Relaxed point defects in AgBi5Nb4O18 (Cm)

Each is one defect in a periodic cell, named by the atoms that it adds and removes. Nearby atoms may have rearranged, and its site needn't be the most stable one. Unless it was free, the lattice is the bulk crystal's, which may come from another functional.

One O vacancy (Ag4Bi20Nb16O71, charge +2), relaxed in r2SCAN:
111
Lattice="11.0045 0 -0.003 5.3464 0 11.0926 2.829 -12.5317 -5.5478" pbc="T T T"
O 12.249 -10.876 -4.16
O 6.747 -10.862 -4.144
O 2.471 -8.572 -2.964
Nb 8.285 -10.431 -2.851
Nb 13.8 -10.428 -2.907
O 7.95 -8.573 -2.94
Bi 11.2 -7.556 -2.505
Bi 5.718 -7.47 -2.533
O 4.525 -10.428 -1.911
O 10.026 -10.419 -1.903
O 7.144 -10.916 -1.405
O 12.655 -10.878 -1.436
O 4.24 -6.255 -1.287
O 9.752 -6.321 -1.259
O 6.998 -6.182 -1.29
O 12.502 -6.234 -1.296
O 5.932 -8.564 -0.313
O 11.468 -8.57 -0.324
O 8.761 -3.939 -0.294
O 3.169 -3.98 -0.226
Ag 13.764 -12.508 -0.105
Nb 5.47 -10.362 -0.08
Nb 11.031 -10.388 -0.077
Nb 2.738 -2.161 -0.067
Nb 8.212 -2.135 -0.077
Ag 0.027 -0.016 0.008
Ag 5.491 -0.032 -0.014
Bi 8.151 -7.465 0.203
Bi 13.685 -7.482 0.231
Bi 5.389 -4.991 0.325
Bi 10.895 -4.99 0.305
O 9.421 -10.176 0.923
O 14.907 -10.153 0.94
O 6.654 -2.363 0.928
O 12.154 -2.334 0.923
O 6.689 -10.798 1.392
O 12.22 -10.756 1.401
O 3.923 -1.677 1.386
O 9.404 -1.692 1.395
O 4.093 -6.282 1.51
O 6.829 -6.272 1.501
O 9.587 -6.285 1.486
O 12.348 -6.274 1.488
O 14.231 -12.486 2.379
O 5.964 -0.001 2.417
O 11.461 -0.018 2.43
Nb 8.279 -10.351 2.626
O 5.117 -3.963 2.61
O 10.614 -3.974 2.594
Nb 13.745 -10.3 2.702
O 7.922 -8.535 2.716
O 13.419 -8.48 2.724
Nb 5.451 -2.094 2.691
Nb 10.958 -2.112 2.664
Bi 10.842 -12.514 2.938
Bi 16.722 -12.443 2.995
Bi 11.149 -7.54 3.002
Bi 8.365 -5.008 3.011
Bi 13.92 -5.005 3.029
Bi 2.632 -0.025 3.003
Bi 8.141 -0.018 2.983
Bi 5.662 -7.545 3.067
O 9.996 -10.427 3.599
O 15.496 -10.38 3.621
O 7.197 -2.118 3.631
O 12.683 -2.16 3.66
O 7.082 -10.974 4.067
O 12.63 -10.899 4.122
O 9.833 -1.655 4.14
O 4.308 -1.643 4.138
O 9.672 -6.319 4.238
O 15.171 -6.318 4.28
O 6.908 -6.228 4.305
O 12.382 -6.213 4.275
O 8.577 -3.997 5.154
O 14.152 -3.962 5.238
O 7.916 -0.024 5.24
O 13.315 -0.041 5.223
O 11.383 -8.588 5.253
O 16.96 -8.597 5.283
Nb 10.937 -10.403 5.483
Nb 16.394 -10.397 5.49
Nb 8.18 -2.192 5.471
Nb 13.628 -2.175 5.51
Ag 5.448 -0.016 5.528
Bi 10.861 -5.06 5.626
Bi 8.087 -7.504 5.839
Bi 13.564 -7.512 5.842
Bi 5.323 -5.035 5.774
O 9.328 -10.212 6.445
O 14.829 -10.166 6.473
O 6.584 -2.375 6.475
O 12.074 -2.538 6.567
O 14.856 -1.733 6.932
O 12.251 -6.207 7.02
O 9.418 -2.008 6.962
O 15.042 -6.281 7.051
O 6.792 -6.228 7.088
O 9.551 -6.155 7.061
O 5.872 -0.01 7.956
O 16.099 -3.991 8.243
Nb 5.426 -2.148 8.202
Nb 11.012 -1.742 8.172
Bi 8.193 -5.043 8.581
Bi 13.887 -4.969 8.597
O 12.579 -2.267 9.179
O 7.141 -2.138 9.173
O 9.812 -1.767 9.632
O 15.227 -1.57 9.611
O 7.819 -0.013 10.669
O 13.272 -0.009 10.695

One Ag vacancy (Ag3Bi20Nb16O72, charge -1), loosely relaxed in r2SCAN:
111
Lattice="11.0045 0 -0.003 5.3464 0 11.0926 2.829 -12.5317 -5.5478" pbc="T T T"
O 6.74 -10.843 -4.161
O 12.238 -10.849 -4.148
Nb 13.8 -10.461 -2.905
Nb 8.304 -10.431 -2.898
O 2.46 -8.588 -2.937
O 7.961 -8.572 -2.948
Bi 5.473 -12.529 -2.601
Bi 5.754 -7.523 -2.478
Bi 11.271 -7.535 -2.478
O 4.553 -10.389 -1.94
O 10.045 -10.392 -1.94
O 7.173 -10.899 -1.44
O 12.659 -10.908 -1.44
O 7.023 -6.222 -1.25
O 4.271 -6.293 -1.247
O 9.78 -6.303 -1.249
O 12.529 -6.225 -1.249
O 5.983 -8.578 -0.288
O 11.483 -8.581 -0.291
O 3.22 -3.917 -0.31
O 8.736 -3.941 -0.285
Nb 5.482 -10.393 -0.089
Nb 10.979 -10.395 -0.081
Nb 2.699 -2.096 -0.073
Nb 8.263 -2.116 -0.074
Bi 8.168 -7.517 0.302
Bi 13.67 -7.513 0.287
Bi 5.415 -5.008 0.289
Bi 10.92 -5.015 0.297
O 9.4 -10.177 0.901
O 14.904 -10.172 0.892
O 6.653 -2.343 0.896
O 12.14 -2.349 0.909
O 6.669 -10.848 1.373
O 12.17 -10.847 1.376
O 3.909 -1.691 1.388
O 9.405 -1.682 1.403
O 4.098 -6.267 1.513
O 6.848 -6.256 1.516
O 9.601 -6.269 1.518
O 12.353 -6.264 1.519
O 8.707 -12.528 2.395
O 5.974 0.001 2.4
O 11.479 0.001 2.47
O 7.89 -8.577 2.598
O 13.384 -8.573 2.605
O 5.133 -3.959 2.607
O 10.632 -3.942 2.61
Nb 10.972 -2.07 2.644
Nb 8.204 -10.449 2.685
Nb 13.726 -10.433 2.663
Nb 5.473 -2.101 2.651
Bi 8.161 -0.002 2.948
Bi 11.184 -7.552 3.082
Bi 5.691 -7.534 3.075
Bi 8.445 -4.995 3.072
Bi 13.931 -5.01 3.067
O 9.96 -10.41 3.606
O 15.459 -10.401 3.608
O 7.217 -2.134 3.607
O 12.726 -2.144 3.606
O 7.049 -10.876 4.098
O 12.589 -10.907 4.099
O 4.343 -1.633 4.109
O 9.83 -1.619 4.108
O 9.7 -6.306 4.299
O 15.2 -6.309 4.294
O 6.95 -6.23 4.3
O 12.447 -6.238 4.298
O 11.402 -8.616 5.236
O 7.842 0.001 5.163
O 13.358 0 5.158
O 16.912 -8.59 5.261
O 14.157 -3.953 5.256
O 8.651 -3.949 5.256
Ag 13.668 -12.53 5.519
Nb 10.875 -10.437 5.471
Nb 16.439 -10.415 5.47
Nb 8.151 -2.135 5.468
Nb 13.658 -2.14 5.456
Ag 5.415 -0.002 5.521
Ag 10.922 -0.001 5.52
Bi 8.093 -7.517 5.848
Bi 13.591 -7.526 5.836
Bi 5.339 -5.019 5.842
Bi 10.841 -5.018 5.836
O 14.829 -10.19 6.44
O 12.077 -2.359 6.442
O 6.572 -2.349 6.45
O 9.314 -10.179 6.456
O 9.34 -1.684 6.926
O 14.846 -1.685 6.919
O 6.772 -6.262 7.065
O 9.525 -6.268 7.067
O 12.273 -6.265 7.058
O 15.025 -6.275 7.061
O 11.406 0 7.933
O 10.554 -3.958 8.154
O 16.07 -3.954 8.155
Nb 5.374 -2.085 8.234
Nb 10.898 -2.098 8.214
Bi 8.056 0.001 8.491
Bi 13.585 0 8.502
Bi 8.353 -4.98 8.63
Bi 13.867 -4.998 8.623
O 7.132 -2.115 9.153
O 12.63 -2.132 9.158
O 15.224 -1.651 9.644
O 9.761 -1.626 9.65
O 7.822 0.001 10.706
O 13.262 0 10.706

One Nb vacancy (Ag4Bi20Nb15O72, charge -5), loosely relaxed in r2SCAN:
111
Lattice="11.0045 0 -0.003 5.3464 0 11.0926 2.829 -12.5317 -5.5478" pbc="T T T"
O 12.202 -10.883 -4.175
O 6.741 -10.783 -4.189
Nb 8.343 -10.398 -2.959
O 2.451 -8.581 -2.989
Nb 13.843 -10.426 -2.912
O 7.991 -8.543 -2.893
Bi 11.248 -7.516 -2.493
Bi 5.553 -12.216 -2.347
Bi 5.743 -7.744 -2.156
O 4.532 -10.304 -2.052
O 10.072 -10.384 -1.985
O 7.288 -11.005 -1.542
O 12.633 -10.901 -1.469
O 9.824 -6.265 -1.306
O 12.55 -6.27 -1.263
O 7.052 -6.175 -1.26
O 4.238 -6.312 -1.219
O 10.667 -12.511 -0.386
O 11.513 -8.598 -0.292
O 8.778 -3.932 -0.291
O 3.27 -3.944 -0.242
Nb 10.96 -10.392 -0.103
O 5.993 -8.29 -0.132
Nb 8.249 -2.108 -0.086
Ag 8.153 -12.487 0.028
Ag 13.836 -12.329 -0.048
Nb 2.741 -2.106 -0.041
Ag 0.014 -0.008 -0.004
Bi 8.008 -7.628 0.325
Bi 13.718 -7.539 0.291
Bi 5.412 -4.981 0.316
Bi 10.882 -5.014 0.289
O 9.349 -10.141 0.843
O 14.467 -10.05 0.866
O 6.675 -2.402 0.894
O 12.158 -2.369 0.934
O 3.945 -1.674 1.396
O 9.412 -1.646 1.384
O 6.724 -11.055 1.475
O 12.005 -10.838 1.461
O 4.123 -6.267 1.535
O 12.355 -6.268 1.504
O 9.618 -6.244 1.548
O 6.878 -6.195 1.578
O 6.041 -0.037 2.313
Nb 13.775 -10.319 2.523
O 11.475 -0.02 2.467
Nb 8.111 -10.485 2.558
O 7.829 -8.578 2.564
O 5.135 -3.939 2.579
O 10.556 -3.916 2.554
Nb 5.478 -2.054 2.672
Nb 11.049 -2.077 2.704
Bi 16.427 -12.467 2.811
O 13.356 -8.503 2.808
Bi 8.227 0 2.931
Bi 10.989 -12.426 2.961
Bi 5.669 -7.519 3.027
Bi 11.147 -7.474 3.021
Bi 8.433 -4.976 3.041
Bi 13.936 -4.957 3.088
O 15.499 -10.427 3.541
O 9.956 -10.464 3.581
O 7.237 -2.126 3.606
O 12.682 -2.375 3.655
O 12.486 -10.981 4.092
O 7.089 -10.915 4.148
O 4.38 -1.658 4.147
O 9.849 -1.593 4.128
O 9.671 -6.289 4.293
O 15.181 -6.316 4.286
O 6.934 -6.233 4.296
O 12.403 -6.175 4.278
O 16.903 -8.602 5.229
O 14.232 -4.004 5.202
O 13.251 -0.258 5.221
O 11.32 -8.543 5.26
O 8.62 -3.925 5.255
Nb 10.917 -10.37 5.388
Nb 16.445 -10.418 5.414
Ag 13.701 -12.482 5.455
Nb 13.641 -2.175 5.509
Nb 8.182 -2.105 5.466
Bi 8.103 -7.491 5.815
Bi 13.539 -7.461 5.807
Bi 5.333 -5.002 5.835
Bi 10.831 -5.005 5.92
O 9.274 -10.266 6.364
O 14.813 -10.187 6.362
O 6.594 -2.305 6.449
O 12.097 -2.547 6.512
O 9.396 -1.7 6.907
O 15.031 -6.288 7.034
O 9.445 -6.237 7.045
O 12.308 -6.199 7.043
O 14.842 -1.76 6.962
O 6.747 -6.279 7.056
O 11.395 -0.051 7.927
O 5.944 -0.06 7.988
O 16.113 -3.974 8.078
O 10.501 -3.977 8.17
Nb 5.46 -2.109 8.244
Nb 10.917 -2.104 8.234
Bi 8.348 -4.996 8.631
Bi 13.828 -5.014 8.598
O 7.148 -2.27 9.206
O 12.636 -2.209 9.165
O 9.783 -1.669 9.688
O 15.303 -1.654 9.67
O 7.758 -0.072 10.722
O 13.279 -0.027 10.666

One Nb vacancy (Ag4Bi20Nb15O72, charge -4, atomic moments summing to 0.9 μB), loosely relaxed in r2SCAN:
111
Lattice="11.0045 0 -0.003 5.3464 0 11.0926 2.829 -12.5317 -5.5478" pbc="T T T"
O 12.208 -10.884 -4.187
O 6.734 -10.772 -4.139
O 2.453 -8.594 -2.973
Nb 8.358 -10.409 -2.942
Nb 13.851 -10.436 -2.901
O 7.957 -8.588 -2.78
Bi 11.247 -7.514 -2.507
Bi 5.549 -12.251 -2.34
Bi 5.717 -7.752 -2.159
O 10.074 -10.381 -1.969
O 4.54 -10.318 -2.041
O 7.361 -11.151 -1.495
O 12.622 -10.931 -1.462
O 9.809 -6.281 -1.305
O 12.542 -6.262 -1.274
O 7.042 -6.177 -1.267
O 4.228 -6.298 -1.217
O 10.534 -12.518 -0.381
O 11.542 -8.591 -0.295
O 8.789 -3.923 -0.305
O 3.255 -3.929 -0.247
Nb 10.98 -10.366 -0.096
O 5.981 -8.288 -0.137
Nb 8.253 -2.113 -0.089
Ag 13.854 -12.329 -0.043
Nb 2.734 -2.097 -0.032
Ag 8.17 -12.275 0.171
Bi 7.998 -7.599 0.282
Bi 13.735 -7.521 0.269
Bi 5.406 -4.951 0.328
Bi 10.885 -5.02 0.279
O 9.39 -10.058 0.873
O 14.464 -10.02 0.871
O 6.678 -2.408 0.88
O 12.146 -2.359 0.933
O 6.828 -11.083 1.417
O 3.935 -1.666 1.404
O 9.409 -1.636 1.38
O 12.014 -10.878 1.457
O 4.12 -6.254 1.539
O 12.361 -6.27 1.501
O 9.618 -6.243 1.543
O 6.873 -6.186 1.574
O 6.057 -0.057 2.288
Nb 13.785 -10.319 2.524
O 11.47 -0.02 2.466
Nb 8.165 -10.416 2.623
O 7.818 -8.559 2.615
O 5.118 -3.929 2.562
O 10.556 -3.91 2.563
Nb 11.038 -2.071 2.706
Nb 5.478 -2.043 2.684
Bi 16.435 -12.484 2.817
O 13.346 -8.517 2.849
Bi 8.229 -0.014 2.948
Bi 11.032 -12.455 2.955
Bi 5.647 -7.508 3.014
Bi 11.146 -7.479 3.007
Bi 8.436 -4.984 3.032
Bi 13.918 -4.942 3.068
O 15.504 -10.427 3.539
O 9.938 -10.488 3.579
O 12.685 -2.344 3.648
O 7.24 -2.149 3.6
O 12.477 -10.998 4.098
O 7.087 -10.928 4.122
O 9.828 -1.572 4.131
O 4.405 -1.637 4.168
O 9.662 -6.302 4.292
O 15.16 -6.317 4.279
O 6.912 -6.227 4.299
O 12.401 -6.181 4.271
O 11.321 -8.571 5.238
O 16.892 -8.619 5.218
O 14.223 -4.004 5.187
O 13.27 -0.251 5.241
O 8.634 -3.932 5.264
Nb 10.936 -10.395 5.416
Nb 16.428 -10.425 5.427
Ag 13.707 -12.495 5.453
Nb 13.646 -2.177 5.506
Nb 8.167 -2.128 5.467
Bi 8.104 -7.492 5.807
Bi 13.538 -7.454 5.759
Bi 5.336 -5.02 5.811
Bi 10.831 -5.012 5.924
O 9.281 -10.273 6.371
O 14.807 -10.185 6.405
O 6.576 -2.37 6.436
O 12.088 -2.536 6.499
O 9.367 -1.672 6.91
O 6.747 -6.282 7.049
O 15.03 -6.3 7.024
O 9.442 -6.243 7.046
O 12.312 -6.222 7.037
O 14.845 -1.779 6.961
O 5.97 -0.064 7.815
O 11.399 -0.047 7.926
O 16.122 -4.001 8.122
O 10.5 -3.97 8.153
Nb 5.454 -2.153 8.226
Nb 10.921 -2.101 8.221
Bi 8.341 -4.995 8.619
Bi 13.817 -5.036 8.577
O 7.138 -2.214 9.198
O 12.638 -2.189 9.152
O 15.308 -1.615 9.64
O 9.775 -1.658 9.673
O 13.279 -0.017 10.645
O 7.758 -0.057 10.731
Ag 5.364 -0.005 11.081

One Bi vacancy (Ag4Bi19Nb16O72, charge -3), loosely relaxed in r2SCAN:
111
Lattice="11.0045 0 -0.003 5.3464 0 11.0926 2.829 -12.5317 -5.5478" pbc="T T T"
O 12.188 -10.85 -4.175
O 6.788 -10.841 -4.203
O 2.395 -8.653 -3.064
O 7.937 -8.606 -2.955
Nb 8.244 -10.497 -2.869
Nb 13.891 -10.545 -2.889
Bi 11.053 -12.529 -2.618
Bi 11.281 -7.561 -2.479
Bi 5.752 -7.575 -2.401
O 10.043 -10.405 -1.949
O 4.487 -10.237 -1.875
O 7.216 -10.858 -1.366
O 12.666 -10.916 -1.449
O 12.553 -6.256 -1.264
O 4.27 -6.296 -1.222
O 9.773 -6.311 -1.244
O 7.031 -6.237 -1.243
O 6.027 -8.624 -0.28
O 11.494 -8.586 -0.307
O 3.224 -3.915 -0.301
O 8.726 -3.945 -0.307
Nb 5.467 -10.506 -0.15
Nb 10.983 -10.398 -0.114
Nb 2.743 -2.081 -0.067
Nb 8.216 -2.12 -0.074
Bi 8.135 -7.524 0.287
Bi 13.674 -7.486 0.31
Bi 5.391 -4.966 0.346
Bi 10.883 -4.967 0.344
O 9.42 -10.169 0.905
O 14.927 -10.186 0.911
O 6.633 -2.368 0.883
O 12.15 -2.326 0.883
O 12.189 -10.838 1.349
O 3.957 -1.685 1.347
O 6.691 -10.81 1.405
O 9.357 -1.682 1.376
O 9.582 -6.259 1.525
O 12.33 -6.251 1.523
O 4.078 -6.234 1.537
O 6.838 -6.248 1.515
O 11.3 0 2.349
O 6.005 0 2.392
O 10.571 -3.878 2.483
Nb 13.739 -10.425 2.631
O 7.9 -8.551 2.642
O 13.387 -8.568 2.618
O 5.105 -3.924 2.588
Nb 8.209 -10.417 2.662
Nb 5.416 -2.03 2.68
Nb 11.061 -1.987 2.661
Bi 5.69 -7.518 3.087
Bi 11.175 -7.528 3.084
Bi 8.453 -4.969 3.067
Bi 13.929 -4.95 3.146
O 9.977 -10.41 3.592
O 15.472 -10.399 3.583
O 7.215 -2.126 3.6
O 12.662 -2.296 3.671
O 7.098 -10.906 4.122
O 12.591 -10.92 4.079
O 9.839 -1.615 4.101
O 4.388 -1.675 4.184
O 9.725 -6.273 4.282
O 15.205 -6.292 4.304
O 6.943 -6.218 4.305
O 12.446 -6.234 4.323
O 11.401 -8.614 5.242
O 16.902 -8.585 5.238
O 8.666 -3.944 5.242
O 7.851 0.001 5.17
O 14.202 -3.907 5.264
Nb 8.155 -2.132 5.435
Nb 13.64 -2.023 5.398
O 13.385 -0.001 5.378
Nb 10.919 -10.448 5.475
Nb 16.392 -10.412 5.469
Ag 5.411 -0.001 5.53
Ag 10.973 0.001 5.464
Bi 5.305 -5.002 5.836
Bi 8.053 -7.563 5.893
Bi 13.57 -7.556 5.884
Bi 10.842 -5.043 5.858
O 9.322 -10.205 6.431
O 14.81 -10.165 6.43
O 6.591 -2.361 6.453
O 12.097 -2.347 6.459
O 9.36 -1.692 6.899
O 14.865 -1.723 6.953
O 6.753 -6.27 7.073
O 9.501 -6.28 7.072
O 12.254 -6.296 7.081
O 15.013 -6.281 7.061
O 5.893 0.001 7.942
O 11.407 0 7.926
O 10.556 -3.963 8.167
O 16.079 -3.98 8.188
Nb 5.38 -2.113 8.212
Nb 10.908 -2.105 8.181
Bi 8.069 0.001 8.446
Bi 13.587 0 8.424
Bi 8.347 -5.002 8.634
Bi 13.865 -5.009 8.632
O 7.15 -2.12 9.141
O 12.644 -2.131 9.13
O 9.763 -1.611 9.63
O 15.275 -1.626 9.669
O 7.778 0.001 10.653
O 13.254 0 10.667
Ag 10.848 0 11.048
Ag 5.335 -0.001 11.063

One interstitial O atom (Ag4Bi20Nb16O73, charge -2), loosely relaxed in r2SCAN:
113
Lattice="11.0045 0 -0.003 5.3464 0 11.0926 2.829 -12.5317 -5.5478" pbc="T T T"
O 6.738 -10.811 -4.148
O 12.281 -10.84 -4.127
Nb 8.277 -10.408 -2.9
O 7.962 -8.564 -2.886
Nb 13.832 -10.416 -2.792
O 2.488 -8.581 -2.744
Bi 5.695 -7.524 -2.606
Bi 11.277 -7.534 -2.561
Bi 5.45 -12.483 -2.523
O 10.016 -10.419 -1.9
O 4.538 -10.465 -1.846
O 7.181 -10.889 -1.388
O 12.631 -10.946 -1.401
O 6.978 -6.197 -1.355
O 4.244 -6.301 -1.322
O 9.777 -6.312 -1.326
O 12.506 -6.241 -1.275
O 5.905 -8.504 -0.611
O 11.472 -8.6 -0.292
O 8.724 -3.985 -0.286
O 3.236 -3.979 -0.244
Nb 10.965 -10.391 -0.058
Ag 13.796 -12.51 -0.001
Nb 2.732 -2.164 -0.045
Nb 8.221 -2.169 -0.045
Ag 0.013 -0.006 0.005
Ag 5.478 0 0.008
Nb 5.713 -10.334 0.076
Bi 8.009 -7.584 0.11
Bi 13.679 -7.551 0.232
Bi 10.908 -5.093 0.202
Bi 5.369 -5.036 0.251
O 6.645 -2.412 0.939
O 12.147 -2.378 0.937
O 15.079 -10.209 0.967
O 9.415 -10.14 1.004
O 6.768 -11.453 1.387
O 12.192 -10.845 1.374
O 6.836 -9.18 1.444
O 3.92 -1.733 1.421
O 9.412 -1.738 1.422
O 4.106 -6.323 1.471
O 6.872 -6.31 1.481
O 9.611 -6.328 1.491
O 12.348 -6.31 1.459
O 5.949 -0.027 2.431
O 11.471 -0.02 2.425
O 13.408 -8.607 2.55
Nb 8.088 -10.364 2.628
O 5.137 -3.995 2.638
Nb 13.743 -10.454 2.68
O 10.619 -3.973 2.694
Nb 5.459 -2.125 2.692
Nb 10.977 -2.119 2.696
Bi 10.863 -12.485 2.991
Bi 5.82 -7.643 3.032
Bi 11.128 -7.538 2.98
Bi 8.466 -5.005 2.975
Bi 13.951 -5.031 3.03
Bi 8.137 -0.001 2.97
O 8.076 -8.583 3.41
O 9.963 -10.469 3.639
O 7.218 -2.135 3.623
O 12.709 -2.15 3.636
O 15.454 -10.43 3.662
O 6.979 -11.021 4.076
O 12.605 -10.86 4.144
O 9.833 -1.607 4.142
O 12.435 -6.255 4.215
O 4.349 -1.684 4.164
O 9.695 -6.295 4.259
O 15.176 -6.329 4.298
O 6.952 -6.195 4.304
O 14.121 -3.973 5.215
O 8.647 -3.945 5.224
O 7.825 -0.005 5.191
O 13.358 -0.04 5.196
O 11.329 -8.559 5.27
O 16.924 -8.623 5.31
Nb 10.86 -10.366 5.455
Nb 16.436 -10.438 5.503
Nb 13.66 -2.155 5.492
Nb 8.163 -2.143 5.485
Bi 8.145 -7.546 5.642
Ag 5.471 -0.106 5.555
Bi 13.598 -7.463 5.739
Bi 5.369 -5.059 5.772
Bi 10.844 -4.961 5.803
O 9.311 -10.173 6.505
O 14.839 -10.215 6.493
O 6.58 -2.369 6.494
O 12.082 -2.378 6.483
O 9.34 -1.724 6.94
O 6.772 -6.273 7.043
O 15.041 -6.282 7.021
O 9.508 -6.197 6.987
O 12.321 -6.196 6.974
O 14.837 -1.799 6.991
O 11.363 -0.03 7.963
O 10.53 -3.964 8.12
O 5.915 -0.023 8.084
Nb 10.886 -2.104 8.246
O 16.105 -3.987 8.257
Nb 5.415 -2.133 8.262
Bi 8.325 -5.011 8.527
Bi 13.616 -0.062 8.527
Bi 13.866 -4.988 8.555
O 7.158 -2.18 9.201
O 12.615 -2.207 9.201
O 9.784 -1.684 9.723
O 15.248 -1.64 9.692
O 13.255 -0.053 10.805
O 7.798 -0.029 10.755

One interstitial O atom (Ag4Bi20Nb16O73, charge -1, atomic moments summing to 0.9 μB), relaxed in r2SCAN:
113
Lattice="11.0045 0 -0.003 5.3464 0 11.0926 2.829 -12.5317 -5.5478" pbc="T T T"
O 12.288 -10.852 -4.132
O 6.744 -10.805 -4.138
Nb 8.29 -10.412 -2.903
O 7.953 -8.577 -2.872
Nb 13.826 -10.427 -2.791
O 2.479 -8.596 -2.732
Bi 5.684 -7.527 -2.613
Bi 11.273 -7.517 -2.581
Bi 5.449 -12.501 -2.526
O 10.027 -10.412 -1.891
O 4.542 -10.465 -1.844
O 12.615 -10.968 -1.388
O 7.228 -10.941 -1.356
O 6.972 -6.203 -1.352
O 4.243 -6.298 -1.32
O 9.754 -6.329 -1.32
O 12.501 -6.231 -1.282
O 5.9 -8.523 -0.625
O 11.485 -8.572 -0.273
O 3.234 -3.97 -0.256
O 8.718 -3.978 -0.29
Nb 10.986 -10.349 -0.064
Ag 13.79 -12.524 0.007
Nb 5.689 -10.337 0.044
Nb 2.731 -2.157 -0.033
Nb 8.22 -2.171 -0.037
Ag 5.485 -0.007 0.008
Bi 8.017 -7.576 0.114
Ag 8.356 -12.454 0.178
Bi 13.68 -7.535 0.229
Bi 10.905 -5.096 0.193
Bi 5.365 -5.032 0.235
O 6.648 -2.401 0.948
O 12.148 -2.378 0.947
O 15.083 -10.234 0.98
O 9.418 -10.092 0.99
O 6.832 -11.486 1.32
O 12.176 -10.865 1.374
O 3.917 -1.736 1.437
O 9.416 -1.728 1.422
O 6.775 -9.216 1.472
O 4.107 -6.309 1.475
O 6.86 -6.311 1.477
O 9.599 -6.332 1.478
O 12.345 -6.3 1.46
O 5.962 -0.023 2.424
O 11.465 -0.023 2.436
O 13.396 -8.615 2.541
Nb 8.112 -10.325 2.633
Nb 13.752 -10.457 2.687
O 5.116 -3.975 2.677
O 10.612 -3.967 2.704
Nb 5.455 -2.115 2.718
Nb 10.97 -2.116 2.704
Bi 10.923 -12.494 2.989
Bi 5.781 -7.63 3.011
Bi 11.132 -7.543 2.976
Bi 8.455 -5.017 2.961
Bi 13.936 -5.017 3.027
Bi 8.133 -0.008 2.98
O 8.105 -8.561 3.379
O 9.954 -10.494 3.641
O 7.22 -2.152 3.625
O 12.717 -2.142 3.636
O 15.444 -10.412 3.676
O 6.994 -11.03 4.037
O 12.596 -10.874 4.143
O 12.427 -6.255 4.223
O 4.388 -1.607 4.206
O 9.814 -1.603 4.154
O 9.693 -6.295 4.253
O 15.16 -6.33 4.292
O 6.94 -6.199 4.294
O 8.636 -3.975 5.235
O 14.132 -3.959 5.202
O 7.7 -0.03 5.2
O 13.348 -0.032 5.196
O 11.323 -8.57 5.26
O 16.946 -8.632 5.294
Nb 10.862 -10.376 5.464
Nb 16.443 -10.439 5.499
Nb 8.153 -2.183 5.484
Nb 13.671 -2.146 5.492
Bi 8.144 -7.54 5.634
Bi 13.597 -7.47 5.734
Bi 5.369 -5.068 5.744
Bi 10.849 -4.981 5.78
O 9.315 -10.184 6.519
O 14.857 -10.206 6.506
O 6.566 -2.409 6.49
O 12.092 -2.37 6.487
O 9.328 -1.727 6.939
O 6.774 -6.275 7.032
O 15.043 -6.287 7.018
O 9.515 -6.202 6.987
O 12.323 -6.205 6.977
O 14.846 -1.801 6.996
O 5.961 -0.03 7.946
O 11.357 -0.025 7.97
O 10.54 -3.966 8.145
Nb 10.885 -2.112 8.239
O 16.112 -4.018 8.294
Nb 5.418 -2.186 8.259
Bi 8.329 -5.008 8.522
Bi 13.843 -5.009 8.546
Bi 13.612 -0.09 8.53
O 7.146 -2.152 9.204
O 12.622 -2.181 9.197
O 9.778 -1.675 9.715
O 15.257 -1.613 9.673
O 7.799 -0.03 10.763
O 13.265 -0.044 10.781
Ag 5.373 0 11.08
